Tetragonal RbCaScN2 from first principles

This crystal was built from RbMgScN2 (P-4m2; itself a randomly generated crystal) by replacing Mg by Ca.

How was it computed?
VASP relaxed the cell in PBE, with PBE PAW potentials (N, Ca_sv, Sc_sv, Rb_sv), a 520 eV cutoff, Gaussian smearing of 0.02 eV. That geometry also served for G0W0@PBE (VASP). A copy was also relaxed with the machine-learned potential MACE-MPA-0.

Computing times, on virtual CPUs of a shared server
Method | k-points | One run
PBE (VASP) | 6×6×4 | not given
r2SCAN (GPAW) | 6×6×4 | 5 min on 4 CPUs
B3LYP (Quantum ESPRESSO) | 3×3×2 | not given
G0W0@PBE (VASP) | 3×3×2 | not given
MACE-MPA-0 | n/a | under 1 s on 1 CPU
One run is the wall time to compute the 5-atom cell from scratch, at fixed geometry with those k-points, plus any analysis of its bands, orbitals and charges, which differs between methods.

A machine-learned potential finds that this structure, once disturbed, distorts and gains at least 70 meV per atom. The G0W0@PBE gap is rough, as its k-mesh is coarse.

Where are the atoms?
The crystal is tetragonal (P-4m2). Its primitive cell in JSON:
{"lattice_angstrom": [[4.2703, 0.0, 0.0], [0.0, 4.2703, 0.0], [0.0, 0.0, 6.663]], "species": ["N", "N", "Ca", "Sc", "Rb"], "fractional": [[0.0, 0.5, 0.1182], [0.5, 0.0, 0.8818], [0.0, 0.0, 0.0], [0.5, 0.5, 0.0], [0.0, 0.0, 0.5]]}

What is known of its stability?
At 0 K, PBE finds it unstable, with imaginary vibration at the zone centre (down to 40i cm⁻¹).

What does the calculation predict?
Band gap (eV): PBE gives 1.11, G0W0@PBE gives 1.81
Formation energy (eV/atom): PBE gives −0.603, MACE-MPA-0 gives −0.654
Volume per atom (Å³): PBE gives 24.30, MACE-MPA-0 gives 23.93
Harmonic-mean electron mass (m_e): PBE gives 0.412

In PBE the gap is nearly direct; the valence edge is mainly N p; the conduction edge is mainly N p, N s and Sc s. The hybrid B3LYP in the program Quantum ESPRESSO disagrees on the band gap, giving 2.47 eV.